Relaxed point defects in Hg3In2As4Se12 (P-42c)

Each is one defect in a periodic cell, named by the atoms that it adds and removes. Nearby atoms may have rearranged, and its site needn't be the most stable one. Unless it was free, the lattice is the bulk crystal's, which may come from another functional.

One Se vacancy (As16Hg12In8Se47, charge +2), relaxed in r2SCAN+rVV10:
83
Lattice="0 11.2236 -10.293 11.2236 0 -10.293 -11.2236 0 -10.293" pbc="T T T"
In 0.044 8.536 -28.146
Se -1.732 9.994 -27.01
As 2.852 8.465 -25.515
Se -4.473 10.061 -24.971
Se 1.451 9.401 -23.686
In -2.849 11.185 -23.204
Se -3.929 6.811 -22.15
Se -1.423 9.373 -22.095
Se 4.438 9.948 -21.409
Se -6.923 10.075 -21.354
As 2.447 8.537 -21.343
As -2.973 8.383 -20.588
Hg -5.665 5.625 -20.468
As 2.835 2.72 -20.434
As 8.477 8.553 -20.405
Se -1.244 6.761 -19.921
Se 1.11 4.31 -19.71
Se 1.602 9.959 -19.687
Se -1.805 1.202 -19.136
Se -9.47 10.005 -19.07
Se -4.37 3.737 -19.048
Se -6.926 7.487 -19.005
In -0.117 8.557 -18.364
In -0.054 2.639 -17.959
Hg -2.71 5.541 -18.004
Hg -8.527 5.692 -17.87
Hg 2.418 5.395 -17.659
Se -1.869 10 -17.154
Se 6.803 7.451 -17.079
Se 4.337 3.821 -16.988
Se -4.302 7.428 -16.967
Se -6.936 3.765 -16.935
Se 1.761 1.211 -16.808
Se 1.058 7.171 -16.413
Se -1.109 4.328 -16.197
Se -10.099 6.93 -16.016
Hg -5.508 5.532 -15.549
As -2.62 8.427 -15.52
As 2.805 8.66 -15.496
As -2.787 2.707 -15.424
As 2.766 2.812 -15.372
Hg 5.613 5.688 -15.428
As 8.352 8.364 -15.42
Se 4.458 1.189 -14.688
Se -4.227 10.094 -14.693
Se -6.94 1.115 -14.618
Se 7.484 4.361 -14.021
Se 3.664 6.914 -14.043
Se 1.2 9.491 -13.956
Se -1.259 1.731 -13.891
Se -3.798 4.309 -13.888
Se -7.298 6.821 -13.872
Hg -5.675 2.695 -12.877
Hg -5.419 8.474 -12.94
Hg 5.497 8.477 -12.863
In 3.004 0.253 -12.757
Hg 5.659 2.866 -12.825
Se 3.769 4.417 -11.813
Se -3.585 6.938 -11.77
Se -9.957 1.841 -11.681
Se -7.448 4.388 -11.68
Se 1.35 1.787 -11.606
Se -1.206 9.535 -11.61
Se -4.389 1.113 -11.082
Se 6.848 1.132 -11.133
Hg -5.226 5.276 -10.627
As -2.693 2.762 -10.413
As 8.46 2.802 -10.327
As 2.676 8.406 -10.282
As 2.896 2.881 -10.156
Se 1.161 4.457 -9.447
Se -1.062 6.941 -9.376
Se -1.598 1.194 -9.027
Se -4.233 3.707 -8.753
In 0.035 2.725 -7.777
Hg -2.704 5.625 -7.687
Se 1.81 1.189 -6.723
Se -1.091 4.297 -5.975
As -2.772 2.685 -5.22
As 2.653 2.753 -5.144
Se -1.214 1.776 -3.671
In -2.688 0 -2.555
In 2.683 0.02 -2.506

One Se vacancy (As16Hg12In8Se47, charge -2), relaxed in r2SCAN+rVV10:
83
Lattice="0 11.2236 -10.293 11.2236 0 -10.293 -11.2236 0 -10.293" pbc="T T T"
Se -1.771 9.885 -27.18
Se -4.378 10.001 -24.962
Se 1.321 9.622 -24.513
In -2.679 11.162 -23.276
Hg -5.579 8.379 -23.135
In 8.367 11.163 -23.098
Hg 5.415 8.3 -22.816
Se -1.204 9.347 -22.204
Se -3.706 6.862 -22.009
Se -6.905 10.035 -21.426
Se 4.122 10.056 -21.255
As 1.974 8.873 -20.817
As -2.69 2.807 -20.617
As -2.755 8.583 -20.566
Hg -5.563 5.602 -20.51
As 8.383 8.427 -20.508
Se 1.127 4.411 -19.944
Hg 5.342 5.563 -19.756
Se -1.081 7.06 -19.635
Hg 3.133 7.021 -19.35
Se -9.511 9.942 -19.183
Se -1.675 1.301 -19.097
Se -6.887 7.457 -19.063
Se 1.399 10.367 -19.065
Se -4.238 3.815 -19.02
In 0.127 2.899 -18.093
Hg -2.673 5.703 -17.945
In 0.004 8.66 -17.753
Se 4.031 3.907 -17.128
Se 6.778 7.401 -17.11
Se 1.705 1.279 -16.885
Se -6.813 3.737 -16.864
Se 1.677 6.921 -16.773
Se -4.391 7.411 -16.845
Se -1.841 9.929 -16.505
Se -10.057 6.831 -16.264
Se -1.031 4.427 -16.218
Hg 5.462 5.496 -15.671
As -2.747 2.801 -15.543
As 8.384 8.283 -15.498
As -8.334 8.425 -15.536
As 3.036 8.516 -15.547
As 2.766 2.861 -15.444
Hg -5.593 5.566 -15.283
As -8.391 2.868 -15.208
As -2.871 8.277 -15.145
Se 4.461 1.161 -14.71
Se -6.794 1.129 -14.573
Se -4.546 9.905 -14.413
Se -1.192 1.676 -14.131
Se 1.31 9.377 -14.144
Se 7.355 4.401 -14.046
Se 3.811 6.847 -13.964
Se -3.671 4.312 -13.871
Se -7.559 6.804 -13.882
In 2.862 0.036 -12.945
Hg 5.627 2.739 -12.878
In 2.703 11.165 -12.926
Hg -5.502 2.694 -12.722
Se -10.003 1.752 -11.918
Se 1.327 1.808 -11.852
Se -1.338 9.312 -11.864
Se -7.314 4.264 -11.735
Se 3.825 4.354 -11.742
Se -4.008 6.732 -11.45
Se -4.213 0.982 -11.095
Se 6.832 1.158 -11.011
As 2.719 8.356 -10.355
As -8.489 2.723 -10.308
As -2.655 2.704 -10.285
As 2.858 2.678 -10.262
Se -1.14 6.802 -9.497
Se 1.191 4.277 -9.429
Se -1.448 1.089 -8.999
Se -4.254 3.484 -8.651
Hg -2.793 5.515 -7.771
Hg 2.832 5.537 -7.69
In -0.004 8.422 -7.735
In 0.056 2.662 -7.641
Se 1.756 1.281 -6.32
Se -1.16 4.291 -5.945
As -2.891 2.714 -5.198
Se -1.398 1.753 -3.607

One Se vacancy (As16Hg12In8Se47, charge +1, atomic moments summing to 0.5 μB), relaxed in r2SCAN+rVV10:
83
Lattice="0 11.2236 -10.293 11.2236 0 -10.293 -11.2236 0 -10.293" pbc="T T T"
Se -1.763 9.905 -27.202
Se -4.394 10.038 -25.006
Se 1.279 9.606 -24.53
In -2.692 11.128 -23.284
Hg -5.608 8.503 -23.133
Hg 5.514 8.492 -23.094
Se -1.203 9.365 -22.159
Se -3.765 6.886 -22.099
Se 4.203 10.125 -21.413
Se -6.864 10.091 -21.342
As 2.307 8.684 -20.917
As -2.748 2.828 -20.616
Hg -5.592 5.636 -20.566
As -2.797 8.533 -20.597
As 2.809 2.727 -20.42
As 8.436 8.531 -20.407
Se 1.087 4.358 -19.761
Se -1.127 6.943 -19.751
Se -1.81 1.228 -19.115
Se -4.323 3.814 -19.054
Se -6.88 7.45 -19.056
Se -9.473 9.96 -19.106
Se 1.909 9.943 -18.969
In -0.07 2.709 -17.976
Hg -2.754 5.686 -17.998
In -11.185 8.419 -17.977
In -0.08 8.635 -18.005
Hg 2.354 5.431 -17.693
Se 4.346 3.903 -17.051
Se 6.783 7.404 -17.12
Se 1.773 1.294 -16.883
Se -6.84 3.748 -16.894
Se -4.382 7.458 -16.87
Se -1.89 10.034 -16.858
Se -1.163 4.379 -16.225
Se -10.046 6.802 -16.229
Se 1.034 7.033 -16.161
As -2.859 2.764 -15.499
As 8.382 8.319 -15.518
As -8.347 8.431 -15.544
As 2.793 2.863 -15.426
Hg -5.636 5.611 -15.365
Hg 5.611 5.675 -15.421
As 2.804 8.583 -15.431
As -8.478 2.843 -15.34
As -2.759 8.42 -15.336
Se 4.453 1.217 -14.744
Se -6.887 1.137 -14.579
Se -4.382 10.078 -14.556
Se -1.248 1.692 -14.119
Se 7.469 4.368 -13.987
Se -3.774 4.328 -13.864
Se -7.503 6.866 -13.869
Se 3.754 6.92 -13.933
Se 1.235 9.511 -13.907
In 2.773 0.075 -13.012
Hg 5.631 2.79 -12.872
In -8.49 0.038 -12.777
In 8.448 0.009 -12.798
Hg -5.582 2.666 -12.82
Se 1.283 1.868 -11.926
Se 3.8 4.39 -11.806
Se -3.76 6.991 -11.763
Se -9.97 1.811 -11.664
Se -7.418 4.337 -11.68
Se -1.265 9.508 -11.64
Se -4.241 1.019 -11.132
Se 6.822 1.175 -11.062
Hg -5.218 5.214 -10.562
As -2.577 2.663 -10.391
As 2.83 2.72 -10.328
As 2.735 8.399 -10.318
Se 1.162 4.329 -9.511
Se -1.119 6.852 -9.493
Se -1.516 1.099 -8.974
Se -4.183 3.585 -8.775
In 0.068 2.696 -7.734
Hg -2.721 5.576 -7.728
Hg 2.79 5.551 -7.738
Se 1.797 1.25 -6.524
Se -1.112 4.29 -5.975
As -2.808 2.697 -5.195
Se -1.27 1.75 -3.649

One Se vacancy (As16Hg12In8Se47, charge -1, atomic moments summing to 0.6 μB), relaxed in r2SCAN+rVV10:
83
Lattice="0 11.2236 -10.293 11.2236 0 -10.293 -11.2236 0 -10.293" pbc="T T T"
In 0.007 8.425 -28.292
Se -1.765 9.898 -27.172
Se -4.396 10.007 -24.982
Se 1.306 9.59 -24.41
In -2.678 11.148 -23.298
Hg -5.609 8.409 -23.151
In 8.408 11.216 -23.085
Hg 5.501 8.417 -22.971
Se -1.224 9.327 -22.213
Se -3.757 6.853 -22.043
Se -6.899 10.03 -21.398
Se 4.218 10.036 -21.258
As 2.322 8.605 -20.691
As -2.719 2.838 -20.601
As -2.789 8.549 -20.594
As 2.76 2.738 -20.543
Hg -5.599 5.617 -20.511
As 8.392 8.473 -20.452
Hg 5.457 5.604 -20.228
Se 1.162 4.433 -19.878
Se -1.132 6.975 -19.709
Se -9.506 9.947 -19.157
Se 1.44 10.217 -19.242
Se -1.703 1.321 -19.089
Se -4.294 3.814 -19.017
Se -6.898 7.45 -19.029
Hg 3.328 6.579 -18.853
In 0.094 2.897 -18.069
Hg -2.715 5.684 -17.951
In -0.049 8.601 -17.896
Se 4.158 3.882 -17.136
Se 6.774 7.411 -17.13
Se 1.735 1.305 -16.901
Se -6.833 3.743 -16.841
Se -4.384 7.433 -16.842
Se 1.566 6.926 -16.692
Se -1.805 9.948 -16.622
Se -1.067 4.434 -16.209
Se -10.066 6.841 -16.216
Hg 5.503 5.53 -15.632
As -2.768 2.794 -15.538
As 2.78 2.902 -15.476
As 8.372 8.291 -15.512
As -8.358 8.457 -15.506
As 2.964 8.552 -15.521
As -8.446 2.81 -15.266
Hg -5.592 5.58 -15.29
As -2.816 8.325 -15.21
Se 4.417 1.177 -14.671
Se -6.854 1.092 -14.566
Se -4.455 10.002 -14.493
Se -1.194 1.667 -14.152
Se 1.26 9.384 -14.078
Se 7.375 4.393 -14.025
Se 3.793 6.859 -13.993
Se -3.7 4.299 -13.86
Se -7.517 6.852 -13.874
In 2.825 0.049 -12.893
Hg 5.607 2.775 -12.869
In 2.678 11.162 -12.863
Hg -5.536 2.669 -12.765
Se -10.012 1.719 -11.774
Se 1.292 1.798 -11.779
Se -7.384 4.26 -11.806
Se 3.785 4.376 -11.751
Se -1.327 9.388 -11.767
Se -3.936 6.817 -11.556
Se -4.217 0.989 -11.123
Se 6.831 1.181 -11.025
As -2.643 2.695 -10.32
As 2.717 8.355 -10.325
As 2.846 2.717 -10.238
Se -1.146 6.826 -9.481
Se 1.161 4.305 -9.423
Se -1.634 1.129 -8.833
Se -4.294 3.567 -8.767
Hg -2.801 5.512 -7.765
Hg 2.798 5.546 -7.661
In 0.037 2.676 -7.649
Se 1.798 1.237 -6.468
Se -1.162 4.31 -5.944
As -2.872 2.715 -5.194
Se -1.342 1.767 -3.629

One Hg vacancy (As16Hg11In8Se48, charge -2), relaxed in r2SCAN+rVV10:
83
Lattice="0 11.2236 -10.293 11.2236 0 -10.293 -11.2236 0 -10.293" pbc="T T T"
In -0.011 8.496 -28.324
Se -1.757 9.964 -27.161
As 2.826 8.528 -25.803
As -2.74 8.378 -25.679
Se -4.355 10.065 -24.93
Se 1.274 9.52 -24.303
In -2.743 11.209 -23.167
Hg 5.627 8.509 -23.11
Se -3.773 6.884 -22.094
Se -1.259 9.467 -22.017
Se -6.87 10.08 -21.407
Se 4.391 10.12 -21.364
As -2.654 2.824 -20.633
Hg -5.589 5.59 -20.583
As 2.794 8.341 -20.566
As 2.776 2.805 -20.492
As -2.824 8.489 -20.518
As 8.361 8.472 -20.518
Hg 5.44 5.673 -20.345
Se 1.2 4.447 -19.754
Se -1.145 6.858 -19.818
Se -9.473 9.981 -19.162
Se 1.668 9.963 -19.21
Se -1.692 1.289 -19.103
Se -4.297 3.767 -19.089
Se -6.887 7.45 -19.098
Se 4.125 7.382 -18.896
In 0.113 2.842 -18.065
Hg -2.695 5.607 -18.01
In 0.067 8.381 -17.979
Se 4.227 3.827 -17.12
Se 6.867 7.476 -16.958
Se -1.764 9.924 -16.97
Se 1.749 1.276 -16.858
Se -6.861 3.79 -16.924
Se -4.32 7.431 -16.939
Se -10.082 6.895 -16.251
Se -1.123 4.34 -16.224
Se 1.123 6.808 -16.236
Hg 5.465 5.547 -15.623
As -2.806 2.713 -15.523
As 2.83 2.899 -15.483
As 2.737 8.435 -15.538
As -8.477 2.832 -15.37
Hg -5.586 5.633 -15.395
As -2.674 8.39 -15.411
Se 4.405 1.118 -14.658
Se -4.322 10.052 -14.651
Se -6.86 1.156 -14.619
Se -1.239 1.706 -14.037
Se 7.385 4.371 -14.012
Se 3.757 6.86 -13.973
Se 1.239 9.483 -13.981
Se -3.744 4.315 -13.936
Se -7.448 6.925 -13.944
In 2.819 0.015 -12.867
Hg 5.627 2.714 -12.895
Hg 5.573 8.424 -12.897
In -2.734 11.207 -12.872
Hg -5.64 2.797 -12.832
Se -9.97 1.797 -11.752
Se 3.791 4.325 -11.79
Se -7.443 4.384 -11.771
Se -1.292 9.403 -11.754
Se 1.286 1.75 -11.737
Se -3.87 6.829 -11.695
Se -4.335 1.147 -11.106
Se 6.923 1.155 -11.085
As -2.714 2.835 -10.371
As 2.729 8.407 -10.368
As 2.84 2.717 -10.231
Se 1.153 4.341 -9.481
Se -1.155 6.866 -9.486
Se -1.708 1.248 -8.896
Se -4.324 3.734 -8.787
In 0.012 2.727 -7.705
Hg -2.789 5.612 -7.715
Hg 2.758 5.611 -7.711
Se 1.796 1.258 -6.589
Se -1.146 4.345 -5.955
As -2.851 2.735 -5.215
Se -1.272 1.758 -3.718
In 2.708 0.019 -2.569

One Hg vacancy (As16Hg11In8Se48, charge -1, atomic moments summing to 0.6 μB), loosely relaxed in r2SCAN+rVV10:
83
Lattice="0 11.2236 -10.293 11.2236 0 -10.293 -11.2236 0 -10.293" pbc="T T T"
In 0.025 8.472 -28.259
Se -1.73 9.944 -27.103
Se -4.421 10.042 -24.958
Se 1.333 9.466 -24.293
In -2.843 11.173 -23.153
Hg 5.673 8.491 -23.111
Se -3.793 6.818 -22.168
Se -1.298 9.42 -22.098
Se -6.895 10.038 -21.432
Se 4.418 10.163 -21.414
As 2.785 8.408 -20.655
As -2.668 2.876 -20.637
As -2.822 8.402 -20.591
Hg -5.558 5.599 -20.544
As 8.387 8.493 -20.468
Hg 5.439 5.734 -20.287
Se -1.106 6.813 -19.857
Se 1.586 10.047 -19.385
Se -1.681 1.272 -19.173
Se 1.707 4.304 -19.156
Se -4.276 3.776 -19.05
Se -6.86 7.449 -19.078
Se -9.427 9.965 -19.083
Se 4.077 7.491 -18.919
In 0.013 8.497 -18.085
Hg -2.639 5.62 -18.006
In 0.054 2.683 -17.914
Se 4.062 3.748 -17.218
Se 6.867 7.488 -17.063
Se -1.853 9.991 -17.063
Se -6.836 3.759 -16.91
Se -4.291 7.424 -16.935
Se 1.563 1.137 -16.541
Se 1.037 6.937 -16.306
Se -1.135 4.318 -16.183
Se -10.036 6.83 -16.23
Hg 5.357 5.612 -15.814
As 2.664 8.538 -15.571
As -2.852 2.725 -15.459
As -8.342 8.45 -15.489
As 2.738 2.832 -15.382
Hg -5.566 5.622 -15.416
As -2.646 8.441 -15.447
As 8.425 8.355 -15.393
Se 4.455 1.2 -14.732
Se -4.306 10.074 -14.64
Se -6.932 1.169 -14.545
Se 7.312 4.396 -14.252
Se 3.688 6.87 -14.1
Se -1.327 1.703 -13.948
Se -3.761 4.341 -13.884
Se -7.397 6.877 -13.901
Se 1.18 9.505 -13.942
In 2.856 0.024 -12.936
Hg 5.68 2.794 -12.912
Hg 5.521 8.366 -12.929
Hg -5.665 2.825 -12.815
Se 1.338 1.84 -11.914
Se 3.841 4.389 -11.823
Se -7.468 4.37 -11.667
Se -1.291 9.421 -11.735
Se -3.853 6.838 -11.63
Se -9.982 1.806 -11.517
Se -4.406 1.137 -11.073
Se 6.916 1.214 -11.109
As -2.781 2.842 -10.384
As 2.873 2.736 -10.333
As 2.719 8.387 -10.322
As -8.243 2.655 -10.126
Se 1.194 4.348 -9.541
Se -1.11 6.891 -9.474
Se -1.668 1.253 -9.002
Se -4.344 3.755 -8.744
In 0.065 2.703 -7.79
Hg -2.726 5.607 -7.722
Hg 2.795 5.573 -7.736
Se 1.844 1.239 -6.652
Se -1.088 4.297 -6.008
As -2.783 2.684 -5.272
As 2.715 2.831 -5.109
Se -1.266 1.85 -3.628
In -2.716 0.004 -2.572
In 2.63 0.046 -2.502

One As vacancy (As15Hg12In8Se48, charge -3), loosely relaxed in r2SCAN+rVV10:
83
Lattice="0 11.2236 -10.293 11.2236 0 -10.293 -11.2236 0 -10.293" pbc="T T T"
In -0.2 8.526 -28.168
Se -2.036 9.967 -27.1
As -2.9 8.391 -25.561
Se -4.561 9.962 -24.754
Se 1.225 9.6 -24.549
In 2.748 11.21 -23.305
In -2.908 11.196 -23.142
Hg -5.863 8.483 -22.586
Se -1.283 9.487 -22.099
Se -3.856 6.862 -21.971
Se 4.356 10.086 -21.508
Se -6.868 10.44 -21.304
As 2.745 8.429 -20.716
As -2.53 2.691 -20.609
As 8.401 8.507 -20.633
As -2.78 8.48 -20.54
Hg -5.586 5.716 -20.01
Se -1.055 6.87 -19.825
Se 1.222 4.304 -19.745
Se -7.172 7.521 -19.211
Se 4.376 7.469 -19.19
Se 1.808 9.986 -19.17
Se -1.471 1.123 -19.148
Se -4.13 3.628 -19.05
Se -9.347 9.836 -18.325
Hg -2.64 5.596 -18.008
Hg 2.894 5.575 -18.046
Hg 8.347 5.688 -18.012
In 0.094 8.447 -18.029
In 0.179 2.664 -17.934
Se -6.973 3.797 -17.16
Se -4.312 7.447 -17.085
Se -1.663 9.914 -16.885
Se 4.498 3.853 -16.838
Se 6.731 7.412 -16.823
Se 1.946 1.315 -16.696
Se 1.254 6.837 -16.272
Se -1.061 4.286 -16.233
Se -10.218 6.831 -16.189
As -8.596 8.669 -16.011
As -2.824 2.705 -15.556
Hg -5.779 5.649 -15.615
As -2.728 8.329 -15.461
As 2.949 8.426 -15.433
As 2.893 2.972 -15.246
Hg 5.601 5.649 -15.139
Se -6.853 1.208 -14.765
Se -4.306 10.051 -14.706
Se 4.5 1.245 -14.563
Se 1.332 9.614 -14.183
Se -3.825 4.379 -14.121
Se -7.48 6.856 -14.065
Se -1.353 1.68 -13.996
Se 7.531 4.327 -13.802
Se 3.695 6.858 -13.735
Hg -5.615 2.786 -12.969
Hg -5.702 8.379 -13.048
In -2.653 11.138 -12.951
In -8.364 0.015 -12.875
Hg 5.694 2.743 -12.623
Se 1.245 1.747 -11.904
Se -9.944 1.843 -11.911
Se -7.485 4.371 -11.869
Se -3.739 6.898 -11.894
Se -1.166 9.372 -11.825
Se 3.89 4.276 -11.559
Se 7.066 1.009 -11.059
Se -4.413 1.251 -11.09
Hg -5.603 5.621 -10.45
As -2.682 2.871 -10.387
As -8.372 2.682 -10.339
As 2.722 2.631 -10.238
Se 1.004 4.251 -9.57
Se -1.206 6.92 -9.441
Se -4.352 3.827 -8.879
Se -1.866 1.235 -8.846
Hg 2.566 5.736 -7.866
In -0.081 2.706 -7.742
Se 1.675 1.265 -6.575
Se -1.231 4.358 -5.997
As -2.896 2.758 -5.185
As 2.761 2.886 -5.211
Se -1.243 1.7 -3.834

One As vacancy (As15Hg12In8Se48, charge -2, atomic moments summing to 0.6 μB), relaxed in r2SCAN+rVV10:
83
Lattice="0 11.2236 -10.293 11.2236 0 -10.293 -11.2236 0 -10.293" pbc="T T T"
In 0.052 8.469 -28.219
Se -1.783 9.928 -27.159
As -2.775 8.383 -25.654
Se -4.415 10.023 -24.919
Se 1.267 9.515 -24.274
In -2.815 11.196 -23.193
In -8.383 11.157 -23.075
Hg -5.757 8.572 -22.869
Se -1.298 9.414 -22.121
Se -3.917 6.861 -21.975
Se 4.373 10.082 -21.421
Se -6.697 10.399 -21.36
As 2.736 8.403 -20.702
As -2.693 2.796 -20.632
As -2.836 8.486 -20.554
As 8.419 8.498 -20.523
Hg -5.864 5.953 -20.189
Se 1.173 4.316 -19.796
Se -1.123 6.867 -19.834
Se -1.691 1.197 -19.157
Se 4.348 7.437 -19.155
Se 1.758 9.967 -19.195
Se -4.322 3.769 -19.13
Se -9.226 9.608 -19.045
Se -7.326 7.767 -18.885
Hg -2.716 5.572 -18.061
In 0.026 8.45 -18.055
In 0.076 2.663 -18.025
Hg 2.788 5.586 -18.047
Se -6.941 3.778 -17.011
Se -4.345 7.435 -17.039
Se 1.901 1.217 -16.943
Se 4.423 3.824 -16.913
Se 6.834 7.439 -16.925
Se -1.732 9.935 -16.917
Se -1.089 4.305 -16.284
Se 1.184 6.87 -16.274
Se -10.221 6.802 -16.06
As -2.806 2.708 -15.553
Hg -5.633 5.6 -15.536
As -8.485 8.444 -15.534
As -2.736 8.36 -15.452
As 2.866 8.5 -15.496
As 2.78 2.836 -15.421
Hg 5.599 5.674 -15.306
Se -6.882 1.143 -14.695
Se -4.329 10.064 -14.682
Se 4.421 1.216 -14.593
Se 1.283 9.565 -14.095
Se -1.271 1.693 -14.048
Se -3.775 4.337 -14.022
Se -7.424 6.877 -13.967
Se 7.487 4.364 -13.885
Se 3.747 6.926 -13.873
In 2.772 0.043 -12.886
Hg -5.597 2.697 -12.935
Hg -5.594 8.455 -12.91
In -2.725 11.185 -12.882
Hg 5.599 2.867 -12.73
Se -9.949 1.773 -11.828
Se 1.252 1.775 -11.771
Se -7.432 4.323 -11.84
Se -3.736 6.892 -11.816
Se 3.77 4.393 -11.673
Se -1.223 9.458 -11.725
Se 6.909 1.119 -11.105
Se -4.31 1.211 -11.105
As -2.617 2.87 -10.4
Hg -5.584 5.576 -10.354
As -8.386 2.687 -10.303
As 2.782 2.738 -10.213
Se 1.076 4.327 -9.465
Se -1.15 6.886 -9.449
Se -1.757 1.223 -8.902
Se -4.296 3.762 -8.857
In -0.037 2.695 -7.713
Hg -2.798 5.639 -7.743
Hg 2.659 5.674 -7.685
Se 1.73 1.238 -6.581
Se -1.205 4.318 -5.972
As -2.893 2.733 -5.187
As 2.73 2.818 -5.113
Se -1.271 1.708 -3.774

One In vacancy (As16Hg12In7Se48, charge -3), loosely relaxed in r2SCAN+rVV10:
83
Lattice="0 11.2236 -10.293 11.2236 0 -10.293 -11.2236 0 -10.293" pbc="T T T"
In -0.013 8.686 -28.311
Se -1.926 10.036 -27.269
As 2.823 8.539 -25.778
As -2.74 8.419 -25.698
Se -4.361 10.085 -24.914
Se 1.263 9.5 -24.26
Hg -5.611 8.447 -23.152
Hg 5.604 8.436 -23.153
Se -3.776 6.878 -22.073
Se -1.278 9.478 -22.013
Se 4.352 10.035 -21.374
Se -6.891 10.1 -21.42
Hg 5.516 5.602 -20.571
As 2.719 8.35 -20.626
As 8.392 8.531 -20.567
As -2.482 2.674 -20.459
Hg -5.536 5.506 -20.509
As -2.847 8.501 -20.513
As 2.611 2.789 -20.431
Se 1.018 4.45 -19.905
Se -1.178 6.877 -19.794
Se 1.716 9.95 -19.165
Se -6.877 7.442 -19.132
Se -9.352 10.066 -19.073
Se -4.243 3.742 -19.041
Se 4.305 7.438 -19.04
Se -1.449 1.49 -18.869
Hg 2.605 5.462 -18.146
Hg -8.481 5.658 -17.977
In -0.007 8.434 -18.013
Hg -2.557 5.45 -17.89
Se 1.511 1.524 -17.171
Se 4.307 3.763 -17
Se -4.317 7.387 -17.005
Se -6.898 3.791 -16.943
Se 6.851 7.423 -16.903
Se -1.762 9.917 -16.871
Se -10.122 6.978 -16.283
Se 1.192 6.883 -16.249
Se -1.022 4.471 -16.065
As 2.523 2.726 -15.587
As -2.61 2.791 -15.588
Hg 5.546 5.498 -15.452
As 2.848 8.515 -15.52
As -8.492 2.836 -15.371
Hg -5.523 5.596 -15.42
As -2.754 8.317 -15.412
Se 4.353 1.071 -14.683
Se -4.387 10.01 -14.677
Se -6.89 1.138 -14.639
Se -1.158 1.727 -13.998
Se -7.466 6.863 -13.981
Se 1.265 9.518 -14.041
Se -3.763 4.263 -13.934
Se 7.41 4.285 -13.916
Se 3.763 6.894 -13.947
In -2.713 0.033 -12.894
In 2.813 0.027 -12.875
In -2.822 11.209 -12.896
Hg 5.615 2.556 -12.849
Hg -5.623 2.789 -12.844
Se -10.068 1.78 -11.756
Se -7.47 4.291 -11.775
Se 3.841 4.303 -11.795
Se -3.779 6.848 -11.757
Se -1.278 9.439 -11.826
Se 1.309 1.721 -11.651
Se 6.9 1.036 -11.056
Se -4.329 1.114 -11.089
As -2.709 2.806 -10.374
As 2.71 8.442 -10.334
As 2.874 2.752 -10.201
Se 1.161 4.375 -9.49
Se -1.107 6.977 -9.465
Se -1.719 1.253 -8.853
Se -4.291 3.789 -8.808
Hg -2.731 5.668 -7.753
In 0.008 2.772 -7.72
Se 1.75 1.275 -6.586
Se -1.153 4.37 -5.952
As -2.872 2.749 -5.247
Se -1.302 1.661 -3.837
In 2.694 0.068 -2.558

One In vacancy (As16Hg12In7Se48, charge -2, atomic moments summing to 0.6 μB), loosely relaxed in r2SCAN+rVV10:
83
Lattice="0 11.2236 -10.293 11.2236 0 -10.293 -11.2236 0 -10.293" pbc="T T T"
In -0.024 8.621 -28.321
Se -1.92 10.001 -27.279
As 2.813 8.544 -25.789
As -2.759 8.412 -25.7
Se -4.376 10.074 -24.913
Se 1.226 9.484 -24.281
Hg 5.603 8.457 -23.151
Hg -5.616 8.425 -23.149
Se -3.767 6.865 -22.092
Se -1.279 9.466 -22.004
Se -6.884 10.102 -21.423
Se 4.346 10.086 -21.392
Hg 5.512 5.59 -20.585
As 2.719 8.398 -20.64
As 8.4 8.513 -20.556
As -2.474 2.752 -20.496
As 2.63 2.783 -20.501
Hg -5.509 5.506 -20.507
As -2.854 8.485 -20.516
Se 0.992 4.392 -19.94
Se -1.164 6.884 -19.791
Se 1.734 9.982 -19.153
Se 4.274 7.418 -19.065
Se -6.857 7.456 -19.134
Se -9.429 10.054 -19.131
Se -4.189 3.769 -19.033
Se -1.468 1.432 -18.926
Hg 2.532 5.482 -18.199
Hg -8.449 5.659 -17.988
In -0.013 8.474 -18.022
Hg -2.479 5.468 -17.834
Se 1.53 1.51 -17.094
Se 4.254 3.803 -16.973
Se -4.293 7.368 -16.974
Se -6.868 3.806 -16.941
Se 6.824 7.401 -16.886
Se -1.797 9.95 -16.911
Se 1.178 6.899 -16.267
Se -10.11 6.956 -16.286
Se -0.973 4.404 -16.031
As -2.622 2.77 -15.548
As 2.544 2.831 -15.499
As 2.854 8.5 -15.52
As -8.474 2.839 -15.392
Hg 5.535 5.507 -15.406
Hg -5.511 5.592 -15.381
As -2.75 8.37 -15.405
Se -6.874 1.138 -14.659
Se 4.25 1.122 -14.695
Se -4.371 10.062 -14.641
Se 1.261 9.512 -14.064
Se -1.174 1.677 -13.99
Se -7.465 6.889 -13.979
Se 7.396 4.243 -13.922
Se -3.742 4.261 -13.9
Se 3.735 6.883 -13.921
In -2.739 0.002 -12.872
In 2.733 0.02 -12.864
Hg -5.62 2.765 -12.852
In -2.74 11.211 -12.877
Hg 5.622 2.522 -12.828
Se -10.047 1.767 -11.81
Se -7.468 4.3 -11.822
Se 3.87 4.279 -11.774
Se -3.798 6.857 -11.76
Se -1.245 9.409 -11.803
Se 1.279 1.773 -11.682
Se -4.336 1.12 -11.077
Se 6.994 1.073 -11.021
As -2.727 2.819 -10.355
As 2.723 8.446 -10.339
As 2.862 2.735 -10.198
Se 1.176 4.384 -9.492
Se -1.127 6.923 -9.474
Se -1.721 1.271 -8.846
Se -4.325 3.785 -8.795
In 0.015 2.787 -7.724
Hg -2.753 5.652 -7.742
Se 1.776 1.289 -6.621
Se -1.162 4.369 -5.948
As -2.858 2.723 -5.255
Se -1.269 1.692 -3.821
In 2.712 0.042 -2.591
